Relaxed structures from a DFT study of the Al-terminated θ-CuAl2(110) / 11.5 N atoms per nm² / Al2-terminated θ-CuAl2(110) junction

They can include metastable forms and reference structures, such as a clean host or a free molecule. Learned potentials proposed many of the starting structures, and made any amorphous part.

The stack (Al68Cu37N7), relaxed in r2SCAN under constraints:
112
Lattice="8.3567 0 0 -4.0468 7.3115 0 0 0 40" pbc="T T F"
Al 3.536 1.273 6.5
Al -0.599 3.71 6.5
Al 3.624 6.147 6.5
Cu 1.425 0.054 7.27
Cu -0.642 1.273 7.27
Cu 5.647 2.492 7.27
Cu 3.58 3.71 7.27
Cu 1.513 4.929 7.27
Cu -0.555 6.147 7.27
Al 5.603 0.054 8.041
Al 1.469 2.492 8.041
Al -2.666 4.929 8.041
Al 0 0 9.392
Al 2.85 0.109 9.392
Al 4.222 2.437 9.392
Al -1.285 2.546 9.392
Al 0.088 4.874 9.392
Al 2.937 4.983 9.392
Al 5.603 0.054 10.744
Al 1.469 2.492 10.744
Al -2.666 4.929 10.744
Cu 1.403 0.043 11.507
Cu -0.647 1.273 11.501
Cu 5.662 2.508 11.508
Cu 3.599 3.735 11.491
Cu 1.518 4.932 11.508
Cu -0.574 6.125 11.483
Al 3.535 1.271 12.081
Al -0.6 3.712 12.285
Al 3.621 6.155 12.319
Al 6.322 1.247 13.64
Al 2.184 3.591 13.551
Al -1.988 6.106 13.641
Al 0.829 6.257 13.565
Al 0.733 1.264 13.656
Al 4.999 3.747 13.667
Al 3.479 1.288 14.709
Al -0.653 3.642 14.983
Al 3.748 6.101 15.075
Cu 1.478 4.883 15.505
Cu -0.56 6.186 15.737
Cu -0.665 1.225 15.799
Cu 5.561 2.366 15.794
Cu 3.561 3.72 15.8
Cu 1.478 0.123 15.892
Al 1.554 7.191 16.547
Al -2.472 4.8 16.608
Al 1.225 2.599 16.709
Cu 3.569 1.526 17.091
Al 2.58 4.623 17.94
N 2.304 6.41 18.141
Al 7.698 0.418 18.222
Al -1.44 7.099 18.294
N 1.123 3.45 18.438
N -2.043 4.284 18.41
Al 5.315 2.699 18.488
N -3.181 6.95 18.837
Al -0.338 4.36 19.196
N 6.435 1.445 19.341
N 3.758 3.894 19.308
Al 2.436 2.399 19.381
Al 5.114 5.255 19.533
N -0.255 6.243 19.467
Al 1.422 7.089 19.63
Al 7.1 1.731 21.071
Al 3.259 4.144 21.225
Al -0.959 6.54 21.214
Cu 0.996 2.931 21.667
Cu 3.051 1.686 21.811
Cu -1.078 4.098 21.851
Cu 3.113 6.559 21.876
Cu 5.261 5.396 21.986
Cu 5.115 0.444 22.086
Al 0.897 0.536 22.466
Al 1.076 5.271 22.611
Al 5.189 2.902 22.697
Al 3.656 0.433 24.046
Al 6.601 0.55 24.049
Al -0.368 2.898 23.98
Al 2.397 2.93 23.961
Al 3.802 5.28 24.026
Al -1.688 5.367 24.025
Al 0.965 0.487 25.31
Al 5.178 2.917 25.39
Al 1.053 5.345 25.37
Cu 5.141 0.478 26.12
Cu 3.074 1.697 26.12
Cu 1.006 2.915 26.12
Cu -1.061 4.134 26.12
Cu 5.229 5.353 26.12
Cu 3.161 6.571 26.12
Al 7.252 1.697 26.89
Al 3.117 4.134 26.89
Al -1.017 6.571 26.89
Al 1.649 1.642 28.242
Al 4.498 1.751 28.242
Al 5.871 4.08 28.242
Al 0.364 4.188 28.242
Al 1.736 6.517 28.242
Al 4.586 6.625 28.242
Al 7.252 1.697 29.593
Al 3.117 4.134 29.593
Al -1.017 6.571 29.593
Cu 5.141 0.478 30.364
Cu 3.074 1.697 30.364
Cu 1.006 2.915 30.364
Cu -1.061 4.134 30.364
Cu 5.229 5.353 30.364
Cu 3.161 6.571 30.364
Al 0.962 0.478 31.134
Al 5.185 2.915 31.134
Al 1.05 5.353 31.134

The stack (Al68Cu37N7), relaxed in r2SCAN under constraints:
112
Lattice="8.3567 0 0 -4.0468 7.3115 0 0 0 40" pbc="T T F"
Al 3.536 1.273 6.5
Al -0.599 3.71 6.5
Al 3.624 6.147 6.5
Cu 1.425 0.054 7.27
Cu -0.642 1.273 7.27
Cu 5.647 2.492 7.27
Cu 3.58 3.71 7.27
Cu 1.513 4.929 7.27
Cu -0.555 6.147 7.27
Al 5.603 0.054 8.041
Al 1.469 2.492 8.041
Al -2.666 4.929 8.041
Al 0 0 9.392
Al 2.85 0.109 9.392
Al 4.222 2.437 9.392
Al -1.285 2.546 9.392
Al 0.088 4.874 9.392
Al 2.937 4.983 9.392
Al 5.603 0.054 10.744
Al 1.469 2.492 10.744
Al -2.666 4.929 10.744
Cu 1.411 0.032 11.496
Cu -0.64 1.279 11.475
Cu 5.666 2.513 11.483
Cu 3.586 3.732 11.525
Cu 1.51 4.922 11.49
Cu -0.558 6.118 11.483
Al 3.544 1.261 12.044
Al -0.6 3.715 12.303
Al 3.612 6.163 12.276
Al 0.748 1.242 13.588
Al 6.295 1.203 13.576
Al 2.162 3.707 13.627
Al 5.015 3.72 13.6
Al -1.923 6.112 13.62
Al 0.828 6.194 13.617
Al 3.53 1.217 14.639
Al -0.52 3.681 14.996
Al 3.573 6.144 14.97
Cu -0.647 1.25 15.662
Cu 1.505 2.411 15.748
Cu 1.498 4.977 15.718
Cu 5.599 2.379 15.755
Cu 3.582 3.673 15.772
Cu -0.574 6.234 15.947
Al -2.647 4.855 15.989
Al 1.231 0.085 16.606
Al 1.783 7.295 16.69
Cu 3.559 1.302 16.93
Al -0.149 1.973 18.047
Al 4.877 3.141 18.157
Al 0.793 5.316 18.215
N 0.731 0.205 18.557
N 2.042 6.769 18.553
N 0.813 3.467 18.79
Al 2.571 0.003 18.93
N 3.676 1.555 18.944
N 6.523 2.505 18.942
Al 3.742 6.244 19.233
N 3.911 4.332 19.285
N -0.63 5.752 19.43
Al 2.49 3.022 19.502
Al 5.517 0.981 19.597
Al -0.817 3.866 19.843
Al 4.262 4 21.191
Al 0.018 6.167 21.243
Al 0.054 1.387 21.659
Cu 6.238 0.142 21.856
Cu 4.199 1.37 21.873
Cu 2.186 2.658 21.982
Cu 4.294 6.302 22.001
Cu 0.034 3.791 22.137
Cu -2.036 4.993 22.108
Al 2.169 0.14 22.735
Al 6.198 2.593 22.695
Al 2.15 5.075 22.681
Al 4.879 0.158 24.092
Al 7.653 0.214 24.116
Al 3.554 2.615 24.097
Al 4.888 5 24.145
Al 0.746 2.541 24.158
Al -0.558 5.136 24.158
Al 2.111 0.176 25.449
Al 2.181 5.063 25.44
Al 6.3 2.62 25.453
Cu 6.274 0.182 26.218
Cu 4.206 1.401 26.218
Cu 2.139 2.619 26.218
Cu 0.072 3.838 26.218
Cu -1.995 5.056 26.218
Cu 4.294 6.275 26.218
Al 0.028 1.401 26.989
Al 4.25 3.838 26.989
Al 0.116 6.275 26.989
Al 2.782 1.346 28.34
Al 5.631 1.455 28.34
Al -1.353 3.784 28.34
Al 1.497 3.892 28.34
Al 2.869 6.221 28.34
Al -2.638 6.329 28.34
Al 0.028 1.401 29.692
Al 4.25 3.838 29.692
Al 0.116 6.275 29.692
Cu 6.274 0.182 30.462
Cu 4.206 1.401 30.462
Cu 2.139 2.619 30.462
Cu 0.072 3.838 30.462
Cu -1.995 5.056 30.462
Cu 4.294 6.275 30.462
Al 2.095 0.182 31.232
Al 6.317 2.619 31.232
Al 2.183 5.056 31.232

The stack (Al68Cu37N7), relaxed in r2SCAN under constraints:
112
Lattice="8.3567 0 0 -4.0468 7.3115 0 0 0 40" pbc="T T F"
Al 3.536 1.273 6.5
Al -0.599 3.71 6.5
Al 3.624 6.147 6.5
Cu 1.425 0.054 7.27
Cu -0.642 1.273 7.27
Cu 5.647 2.492 7.27
Cu 3.58 3.71 7.27
Cu 1.513 4.929 7.27
Cu -0.555 6.147 7.27
Al 5.603 0.054 8.041
Al 1.469 2.492 8.041
Al -2.666 4.929 8.041
Al 0 0 9.392
Al 2.85 0.109 9.392
Al 4.222 2.437 9.392
Al -1.285 2.546 9.392
Al 0.088 4.874 9.392
Al 2.937 4.983 9.392
Al 5.603 0.054 10.744
Al 1.469 2.492 10.744
Al -2.666 4.929 10.744
Cu 1.407 0.025 11.509
Cu -0.643 1.267 11.482
Cu 5.661 2.525 11.485
Cu 3.588 3.742 11.507
Cu 1.517 4.934 11.489
Cu -0.57 6.11 11.515
Al 3.531 1.276 11.977
Al -0.576 3.692 12.285
Al 3.63 6.15 12.313
Al 6.27 1.236 13.514
Al 0.784 1.324 13.58
Al 2.147 3.66 13.615
Al 4.996 3.752 13.632
Al 0.829 6.102 13.604
Al -2.005 6.145 13.683
Al 3.487 1.272 14.535
Al -0.608 3.798 14.991
Al 3.64 5.991 15.058
Cu 5.615 0.042 15.62
Cu 1.493 4.885 15.746
Al -0.664 1.246 15.823
Cu 5.645 2.486 15.776
Cu 3.563 3.563 15.806
Cu -0.544 6.215 15.83
Cu -2.661 4.932 15.871
Cu 1.487 0.164 15.987
Al 1.494 2.645 16.646
Al 3.859 1.141 17.019
Al 0.849 4.866 18.115
Al 5.854 3.513 18.155
Al 0.046 1.184 18.364
Al -1.621 6.561 18.51
N 1.171 2.838 18.646
N -1.012 4.767 18.714
N 3.674 0.778 18.832
N 6.755 1.927 18.991
N 1.887 5.941 19.342
N -3.31 7.031 19.31
N 4.345 3.781 19.382
Al 5.484 0.537 19.532
Al 2.908 2.455 19.498
Al 3.783 5.595 19.729
Al -0.477 3.288 19.847
Al 0.98 0.447 21.157
Al 5.065 3.215 21.164
Al 1.183 5.583 21.179
Cu 1.007 3.067 21.856
Cu 5.17 0.705 22
Cu 3.035 1.847 21.957
Cu -1.064 4.303 21.995
Cu 3.192 6.736 22.125
Cu 5.204 5.482 22.18
Al 7.288 1.864 22.622
Al -0.968 6.73 22.641
Al 3.05 4.281 22.776
Al 1.659 1.88 24.103
Al 4.448 1.884 24.103
Al 0.343 4.32 24.107
Al 1.7 6.68 24.13
Al 5.88 4.195 24.169
Al -3.748 6.842 24.193
Al 7.254 1.874 25.447
Al -1.024 6.74 25.435
Al 3.102 4.304 25.49
Cu 5.133 0.65 26.234
Cu 3.066 1.869 26.234
Cu 0.999 3.087 26.234
Cu -1.069 4.306 26.234
Cu 5.221 5.524 26.234
Cu 3.154 6.743 26.234
Al 0.955 0.65 27.004
Al 5.177 3.087 27.004
Al 1.043 5.524 27.004
Al 3.708 0.596 28.355
Al 6.558 0.704 28.355
Al -0.426 3.033 28.355
Al 2.423 3.142 28.355
Al 3.796 5.47 28.355
Al -1.711 5.579 28.355
Al 0.955 0.65 29.707
Al 5.177 3.087 29.707
Al 1.043 5.524 29.707
Cu 5.133 0.65 30.477
Cu 3.066 1.869 30.477
Cu 0.999 3.087 30.477
Cu -1.069 4.306 30.477
Cu 5.221 5.524 30.477
Cu 3.154 6.743 30.477
Al 7.244 1.869 31.248
Al 3.11 4.306 31.248
Al -1.025 6.743 31.248

The stack (Al70Cu38N7), relaxed in r2SCAN under constraints:
115
Lattice="8.3567 0 0 -4.0468 7.3115 0 0 0 40" pbc="T T F"
Al 3.536 1.273 6.5
Al -0.599 3.71 6.5
Al 3.624 6.147 6.5
Cu 1.425 0.054 7.27
Cu -0.642 1.273 7.27
Cu 5.647 2.492 7.27
Cu 3.58 3.71 7.27
Cu 1.513 4.929 7.27
Cu -0.555 6.147 7.27
Al 5.603 0.054 8.041
Al 1.469 2.492 8.041
Al -2.666 4.929 8.041
Al 0 0 9.392
Al 2.85 0.109 9.392
Al 4.222 2.437 9.392
Al -1.285 2.546 9.392
Al 0.088 4.874 9.392
Al 2.937 4.983 9.392
Al 5.603 0.054 10.744
Al 1.469 2.492 10.744
Al -2.666 4.929 10.744
Cu 1.456 0.061 11.523
Cu -0.632 1.281 11.504
Cu 5.616 2.495 11.517
Cu 3.567 3.692 11.533
Cu 1.515 4.916 11.497
Cu -0.542 6.167 11.499
Al -0.615 3.713 12.015
Al 3.626 6.157 12.035
Al 3.554 1.255 12.34
Al 6.297 1.145 13.561
Al 0.677 1.206 13.648
Al 0.846 6.235 13.63
Al 2.159 3.597 13.65
Al 5.05 3.607 13.714
Al -1.965 6.146 13.657
Al -0.512 3.98 14.548
Al 3.645 5.943 14.594
Al 3.678 1.291 15.022
Cu 6.434 2.276 15.765
Cu 1.062 2.48 15.762
Cu 3.527 3.663 15.771
Cu 1.555 5.093 15.769
Cu -2.599 4.822 15.893
Cu -0.565 6.248 15.98
Al -2.717 7.311 16.073
Al 5.311 0.173 17.033
Al -0.354 4.001 17.129
Al 3.556 5.703 17.237
Cu 2.838 1.8 17.295
Al -0.518 1.165 17.449
Al 5.116 3.097 17.538
Al -0.566 6.131 18.768
N 4.884 0.096 18.962
N 0.055 4.267 19.005
N 3.217 5.337 19.07
N 2.517 2.111 19.237
Al 1.958 3.898 19.236
N -0.528 1.151 19.364
N 5.406 3.163 19.386
N -2.186 6.349 19.706
Al 2.506 6.984 19.797
Al 1.283 0.859 19.931
Al 4.241 1.67 19.916
Al -1.107 2.926 19.907
Al 4.865 4.923 19.966
Cu 0.5 4.76 21.132
Al -1.615 6.157 21.581
Al 2.575 3.748 22.054
Cu 4.594 0.048 22.155
Al 6.728 1.279 22.167
Cu 2.554 1.255 22.298
Cu 0.485 2.479 22.333
Cu 2.626 6.188 22.309
Cu -1.547 3.743 22.358
Cu 4.703 4.926 22.442
Al 0.511 0.026 23.153
Al 4.625 2.494 23.174
Al 0.465 5.035 23.451
Al 3.193 0.067 24.485
Al 5.984 0.104 24.515
Al -0.934 2.48 24.536
Al 1.888 2.529 24.502
Al 3.27 4.923 24.514
Al -2.237 5.006 24.508
Al 0.442 0.088 25.836
Al 4.641 2.512 25.848
Al 0.514 4.962 26.033
Cu 4.607 0.084 26.613
Cu 2.54 1.303 26.613
Cu 0.473 2.522 26.613
Cu -1.594 3.74 26.613
Cu 4.695 4.959 26.613
Cu 2.628 6.177 26.613
Al 6.718 1.303 27.383
Al 2.584 3.74 27.383
Al -1.551 6.177 27.383
Al 1.115 1.249 28.735
Al 3.965 1.357 28.735
Al 5.337 3.686 28.735
Al -0.17 3.794 28.735
Al 1.203 6.123 28.735
Al 4.053 6.232 28.735
Al 6.718 1.303 30.086
Al 2.584 3.74 30.086
Al -1.551 6.177 30.086
Cu 4.607 0.084 30.856
Cu 2.54 1.303 30.856
Cu 0.473 2.522 30.856
Cu -1.594 3.74 30.856
Cu 4.695 4.959 30.856
Cu 2.628 6.177 30.856
Al 0.429 0.084 31.627
Al 4.651 2.522 31.627
Al 0.517 4.959 31.627

The stack (Al66Cu36N7), relaxed in r2SCAN under constraints:
109
Lattice="8.3567 0 0 -4.0468 7.3115 0 0 0 40" pbc="T T F"
Al 3.536 1.273 6.5
Al -0.599 3.71 6.5
Al 3.624 6.147 6.5
Cu 1.425 0.054 7.27
Cu -0.642 1.273 7.27
Cu 5.647 2.492 7.27
Cu 3.58 3.71 7.27
Cu 1.513 4.929 7.27
Cu -0.555 6.147 7.27
Al 5.603 0.054 8.041
Al 1.469 2.492 8.041
Al -2.666 4.929 8.041
Al 0 0 9.392
Al 2.85 0.109 9.392
Al 4.222 2.437 9.392
Al -1.285 2.546 9.392
Al 0.088 4.874 9.392
Al 2.937 4.983 9.392
Al 5.603 0.054 10.744
Al 1.469 2.492 10.744
Al -2.666 4.929 10.744
Cu 1.442 0.059 11.521
Cu -0.634 1.261 11.453
Cu 5.642 2.488 11.482
Cu 3.581 3.704 11.483
Cu 1.509 4.924 11.492
Cu -0.555 6.163 11.494
Al -0.618 3.705 12.211
Al 3.627 6.142 12.253
Al 3.555 1.286 12.363
Al 6.306 1.239 13.564
Al 0.733 1.296 13.594
Al 2.197 3.649 13.575
Al 5.04 3.723 13.627
Al 0.88 6.231 13.569
Al -1.968 6.083 13.654
Al -0.607 3.761 14.913
Al 3.791 6.078 15.014
Al 3.603 1.268 15.29
Cu -0.699 1.302 15.62
Cu 1.571 4.937 15.599
Cu 1.456 0.087 15.747
Cu 3.642 3.665 15.663
Cu -0.516 6.151 15.69
Cu 1.441 2.514 15.818
Al 5.733 2.689 16.436
Al 1.706 7.229 16.394
Al -0.26 2.243 17.983
Al 0.372 5.4 17.999
Al 2.801 3.293 18.104
N 0.961 3.644 18.17
N 6.223 2.699 18.321
N 1.647 6.845 18.282
Al 2.057 0.252 18.379
N 3.295 1.593 18.768
N 0.222 0.627 18.913
N -1.281 5.837 18.888
Al 5.11 1.23 18.988
N 3.906 4.623 18.984
Al 5.833 4.381 19.121
Al 3.316 6.443 19.068
Al -0.245 1.216 20.73
Al -0.636 6.106 20.721
Al 3.647 3.983 20.822
Cu 3.602 1.357 21.103
Cu 5.74 0.11 21.295
Cu -0.515 3.68 21.525
Cu 1.63 2.645 21.597
Cu -2.577 4.909 21.7
Cu 3.759 6.276 21.717
Al 5.732 2.459 21.986
Al 1.527 5.072 22.146
Al 1.646 0.129 22.311
Al 4.37 0.147 23.522
Al 3.038 2.544 23.604
Al 7.117 0.25 23.656
Al 0.213 2.522 23.664
Al 4.346 4.916 23.709
Al -1.054 5.105 23.651
Al 5.785 2.569 24.883
Al 1.59 0.155 25.003
Al 1.658 5.015 24.953
Cu 5.753 0.143 25.739
Cu 3.686 1.361 25.739
Cu 1.619 2.58 25.739
Cu -0.448 3.798 25.739
Cu -2.516 5.017 25.739
Cu 3.774 6.235 25.739
Al -0.492 1.361 26.51
Al 3.73 3.798 26.51
Al -0.404 6.235 26.51
Al 2.261 1.307 27.861
Al 5.111 1.415 27.861
Al -1.873 3.744 27.861
Al 0.976 3.853 27.861
Al 2.349 6.181 27.861
Al -3.158 6.29 27.861
Al -0.492 1.361 29.213
Al 3.73 3.798 29.213
Al -0.404 6.235 29.213
Cu 5.753 0.143 29.983
Cu 3.686 1.361 29.983
Cu 1.619 2.58 29.983
Cu -0.448 3.798 29.983
Cu -2.516 5.017 29.983
Cu 3.774 6.235 29.983
Al 1.575 0.143 30.753
Al 5.797 2.58 30.753
Al 1.663 5.017 30.753

The stack (Al72Cu39N7), relaxed in r2SCAN under constraints:
118
Lattice="8.3567 0 0 -4.0468 7.3115 0 0 0 40" pbc="T T F"
Al 3.536 1.273 6.5
Al -0.599 3.71 6.5
Al 3.624 6.147 6.5
Cu 1.425 0.054 7.27
Cu -0.642 1.273 7.27
Cu 5.647 2.492 7.27
Cu 3.58 3.71 7.27
Cu 1.513 4.929 7.27
Cu -0.555 6.147 7.27
Al 5.603 0.054 8.041
Al 1.469 2.492 8.041
Al -2.666 4.929 8.041
Al 0 0 9.392
Al 2.85 0.109 9.392
Al 4.222 2.437 9.392
Al -1.285 2.546 9.392
Al 0.088 4.874 9.392
Al 2.937 4.983 9.392
Al 5.603 0.054 10.744
Al 1.469 2.492 10.744
Al -2.666 4.929 10.744
Cu 1.414 0.047 11.512
Cu -0.639 1.27 11.503
Cu 5.663 2.504 11.495
Cu 3.602 3.729 11.508
Cu 1.522 4.926 11.481
Cu -0.566 6.13 11.486
Al 3.538 1.276 12.138
Al -0.597 3.709 12.257
Al 3.63 6.146 12.318
Al 0.88 6.242 13.533
Al 6.323 1.267 13.624
Al 2.181 3.6 13.563
Al -1.978 6.104 13.637
Al 0.773 1.265 13.655
Al 4.977 3.748 13.681
Al 3.485 1.338 14.791
Al -0.608 3.679 14.939
Al 3.783 6.103 15.059
Cu 1.548 4.903 15.502
Cu -0.629 1.244 15.744
Cu -0.507 6.213 15.658
Cu 5.594 2.418 15.764
Cu 1.485 0.109 15.99
Cu 3.616 3.752 16.067
Al 1.611 7.214 16.39
Al -2.453 4.905 16.469
Al 1.304 2.636 16.563
Cu 3.509 1.299 17.206
Al 2.331 4.768 18.005
Al 7.683 0.567 18.172
N 2.226 6.617 18.186
N -2.045 4.707 18.337
Al 5.013 3.215 18.372
N 1.018 3.395 18.406
Al -1.781 6.526 18.699
N 6.527 1.947 18.939
Al 5.06 0.511 18.968
Al -0.751 3.546 19.05
Al 1.94 1.933 19.149
N 0.827 0.352 19.322
N -0.297 6.792 19.89
Cu 6.228 1.789 20.943
N 2.572 2.158 20.864
Al 3.964 3.433 20.865
Al 0.728 5.539 20.874
Al 0.11 0.116 21.069
Al 3.31 0.532 21.402
Cu 3.04 5.585 21.697
Al -0.827 3.723 21.813
Al 1.623 2.549 22.446
Al 5.404 5.172 22.612
Al 5.632 0.14 22.757
Cu -0.616 1.539 23.118
Cu 5.568 2.675 23.181
Cu -0.673 6.17 23.245
Cu 1.416 0.216 23.291
Cu 1.309 4.879 23.307
Cu 3.483 3.856 23.488
Al 3.496 1.411 24.211
Al 3.553 6.32 24.216
Al -0.712 3.82 24.431
Al 0.671 1.405 25.426
Al 6.226 1.363 25.368
Al -2.065 6.24 25.436
Al 0.766 6.305 25.424
Al 2.038 3.752 25.5
Al 4.931 3.899 25.47
Al 3.45 1.379 26.846
Al 3.525 6.271 26.837
Al -0.689 3.825 27.01
Cu 1.334 0.171 27.564
Cu -0.733 1.389 27.564
Cu 5.557 2.608 27.564
Cu 3.489 3.826 27.564
Cu 1.422 5.045 27.564
Cu -0.645 6.263 27.564
Al 5.513 0.171 28.335
Al 1.378 2.608 28.335
Al -2.756 5.045 28.335
Al 8.266 0.116 29.686
Al 2.759 0.225 29.686
Al 4.132 2.553 29.686
Al -1.375 2.662 29.686
Al -0.003 4.991 29.686
Al 2.847 5.099 29.686
Al 5.513 0.171 31.038
Al 1.378 2.608 31.038
Al -2.756 5.045 31.038
Cu 1.334 0.171 31.808
Cu -0.733 1.389 31.808
Cu 5.557 2.608 31.808
Cu 3.489 3.826 31.808
Cu 1.422 5.045 31.808
Cu -0.645 6.263 31.808
Al 3.446 1.389 32.578
Al -0.689 3.826 32.578
Al 3.533 6.263 32.578

One of the parted halves (Al37Cu19N7), relaxed in r2SCAN with the first 21 atoms held:
63
Lattice="8.3567 0 0 -4.0468 7.3115 0 0 0 40" pbc="T T F"
Al 3.536 1.273 6.5
Al -0.599 3.71 6.5
Al 3.624 6.147 6.5
Cu 1.425 0.054 7.27
Cu -0.642 1.273 7.27
Cu 5.647 2.492 7.27
Cu 3.58 3.71 7.27
Cu 1.513 4.929 7.27
Cu -0.555 6.147 7.27
Al 5.603 0.054 8.041
Al 1.469 2.492 8.041
Al -2.666 4.929 8.041
Al 0 0 9.392
Al 2.85 0.109 9.392
Al 4.222 2.437 9.392
Al -1.285 2.546 9.392
Al 0.088 4.874 9.392
Al 2.937 4.983 9.392
Al 5.603 0.054 10.744
Al 1.469 2.492 10.744
Al -2.666 4.929 10.744
Cu 1.406 0.032 11.496
Cu -0.644 1.278 11.481
Cu 5.673 2.516 11.52
Cu 3.598 3.742 11.509
Cu 1.513 4.927 11.479
Cu -0.566 6.108 11.498
Al 3.535 1.267 12.018
Al -0.573 3.694 12.345
Al 3.61 6.169 12.29
Al 6.342 1.222 13.628
Al 0.737 1.258 13.63
Al 2.132 3.608 13.565
Al -1.955 6.152 13.641
Al 0.843 6.201 13.594
Al 4.977 3.719 13.667
Al 3.503 1.256 14.636
Al 3.634 6.096 15.003
Al -0.679 3.702 15.095
Cu 1.495 4.908 15.58
Cu -0.621 1.227 15.766
Cu 5.573 2.347 15.793
Cu 3.516 3.614 15.772
Cu -2.704 4.939 15.801
Cu -0.601 6.259 15.791
Al 1.634 7.17 16.473
Al 1.29 -0.001 16.632
Al 1.367 2.711 16.581
Cu 3.558 1.238 16.948
Al 2.639 4.668 18.251
N 2.011 6.493 18.392
Al 7.33 0.585 18.524
N 1.33 3.232 18.568
N 0.785 0.074 18.688
Al 0.18 6.72 18.786
Al 1.966 1.508 18.913
Al 4.96 2.597 18.852
Al -0.455 3.621 18.934
N 4.324 4.319 18.93
Al -2.748 5.598 18.904
N 3.751 1.185 19.09
N 6.75 2.232 19.065
N -0.955 5.342 19.164

One of the parted halves (Al31Cu18), relaxed in r2SCAN with the first 27 atoms held:
49
Lattice="8.3567 0 0 -4.0468 7.3115 0 0 0 40" pbc="T T F"
Cu 4.133 1.131 26.176
Cu 2.066 2.35 26.176
Cu -0.001 3.569 26.176
Cu -2.068 4.787 26.176
Cu 4.221 6.006 26.176
Cu 2.154 7.224 26.176
Al -0.045 1.131 26.946
Al 4.177 3.569 26.946
Al 0.043 6.006 26.946
Al 2.708 1.077 28.298
Al 5.558 1.186 28.298
Al -1.426 3.514 28.298
Al 1.424 3.623 28.298
Al 2.796 5.951 28.298
Al -2.711 6.06 28.298
Al -0.045 1.131 29.649
Al 4.177 3.569 29.649
Al 0.043 6.006 29.649
Cu 4.133 1.131 30.419
Cu 2.066 2.35 30.419
Cu -0.001 3.569 30.419
Cu -2.068 4.787 30.419
Cu 4.221 6.006 30.419
Cu 2.154 7.224 30.419
Al 6.244 2.35 31.19
Al 2.11 4.787 31.19
Al -2.025 7.224 31.19
Al 2.106 4.782 20.429
Al 4.222 3.539 21.395
Al -0.006 6.031 21.395
Al -0.047 1.129 21.539
Cu 2.086 2.412 21.901
Cu 0.043 3.616 21.901
Cu 4.173 5.953 21.9
Cu 2.13 7.157 21.9
Cu 4.132 1.129 21.995
Cu -2.07 4.784 21.995
Al 6.255 2.339 22.64
Al -2.039 7.229 22.64
Al 2.108 4.785 23.019
Al 0.651 2.312 24.06
Al 3.479 2.387 24.079
Al 4.87 4.748 24.08
Al -0.653 4.822 24.079
Al 0.738 7.184 24.08
Al 3.567 7.258 24.059
Al 6.235 2.356 25.388
Al -2.015 7.218 25.389
Al 2.11 4.787 25.572

One of the parted halves (Al37Cu19N7), relaxed in r2SCAN with the first 21 atoms held:
63
Lattice="8.3567 0 0 -4.0468 7.3115 0 0 0 40" pbc="T T F"
Al 3.536 1.273 6.5
Al -0.599 3.71 6.5
Al 3.624 6.147 6.5
Cu 1.425 0.054 7.27
Cu -0.642 1.273 7.27
Cu 5.647 2.492 7.27
Cu 3.58 3.71 7.27
Cu 1.513 4.929 7.27
Cu -0.555 6.147 7.27
Al 5.603 0.054 8.041
Al 1.469 2.492 8.041
Al -2.666 4.929 8.041
Al 0 0 9.392
Al 2.85 0.109 9.392
Al 4.222 2.437 9.392
Al -1.285 2.546 9.392
Al 0.088 4.874 9.392
Al 2.937 4.983 9.392
Al 5.603 0.054 10.744
Al 1.469 2.492 10.744
Al -2.666 4.929 10.744
Cu 1.406 0.032 11.497
Cu -0.644 1.278 11.483
Cu 5.673 2.516 11.52
Cu 3.598 3.742 11.51
Cu 1.513 4.926 11.48
Cu -0.566 6.107 11.499
Al 3.535 1.267 12.018
Al -0.573 3.694 12.346
Al 3.61 6.169 12.291
Al 6.343 1.222 13.63
Al 0.737 1.258 13.632
Al 2.133 3.608 13.567
Al -1.955 6.151 13.643
Al 0.844 6.2 13.596
Al 4.977 3.717 13.669
Al 3.505 1.255 14.638
Al 3.634 6.095 15.006
Al -0.678 3.701 15.097
Cu 1.495 4.907 15.582
Cu -0.621 1.225 15.77
Cu 5.573 2.346 15.795
Cu 3.516 3.612 15.777
Cu -2.704 4.939 15.802
Cu -0.601 6.258 15.792
Al 1.634 7.168 16.479
Al 1.366 2.71 16.587
Al -2.758 7.31 16.637
Cu 3.557 1.236 16.951
Al 2.639 4.667 18.257
N 2.011 6.492 18.398
Al 7.33 0.584 18.53
N 1.33 3.231 18.575
N 0.785 0.073 18.694
Al 0.18 6.719 18.792
Al 1.966 1.506 18.917
Al 4.96 2.596 18.858
Al -0.455 3.62 18.941
N 4.324 4.318 18.935
Al -2.748 5.597 18.909
N 3.751 1.184 19.095
N 6.75 2.231 19.072
N -0.955 5.341 19.17

One of the parted halves (Al31Cu18), relaxed in r2SCAN with the first 27 atoms held:
49
Lattice="8.3567 0 0 -4.0468 7.3115 0 0 0 40" pbc="T T F"
Cu 4.133 1.131 26.176
Cu 2.066 2.35 26.176
Cu -0.001 3.569 26.176
Cu -2.068 4.787 26.176
Cu 4.221 6.006 26.176
Cu 2.154 7.224 26.176
Al -0.045 1.131 26.946
Al 4.177 3.569 26.946
Al 0.043 6.006 26.946
Al 2.708 1.077 28.298
Al 5.558 1.186 28.298
Al -1.426 3.514 28.298
Al 1.424 3.623 28.298
Al 2.796 5.951 28.298
Al -2.711 6.06 28.298
Al -0.045 1.131 29.649
Al 4.177 3.569 29.649
Al 0.043 6.006 29.649
Cu 4.133 1.131 30.419
Cu 2.066 2.35 30.419
Cu -0.001 3.569 30.419
Cu -2.068 4.787 30.419
Cu 4.221 6.006 30.419
Cu 2.154 7.224 30.419
Al 6.244 2.35 31.19
Al 2.11 4.787 31.19
Al -2.025 7.224 31.19
Al 6.247 2.36 20.431
Al 0.003 1.109 21.395
Al 4.131 3.602 21.393
Al 0.044 6.011 21.538
Cu 4.182 1.188 21.9
Cu -0.047 3.523 21.9
Cu -2.089 4.727 21.9
Cu 2.177 7.295 21.9
Cu 2.067 2.355 21.996
Cu 4.222 6.011 21.995
Al 2.098 4.799 22.64
Al -2.011 7.222 22.64
Al 6.245 2.354 23.02
Al 0.65 2.314 24.079
Al 3.484 2.39 24.08
Al -0.654 4.825 24.06
Al 4.875 4.75 24.078
Al 0.741 7.191 24.059
Al 3.568 7.265 24.08
Al 2.12 4.782 25.389
Al -2.034 7.23 25.389
Al 6.245 2.35 25.572
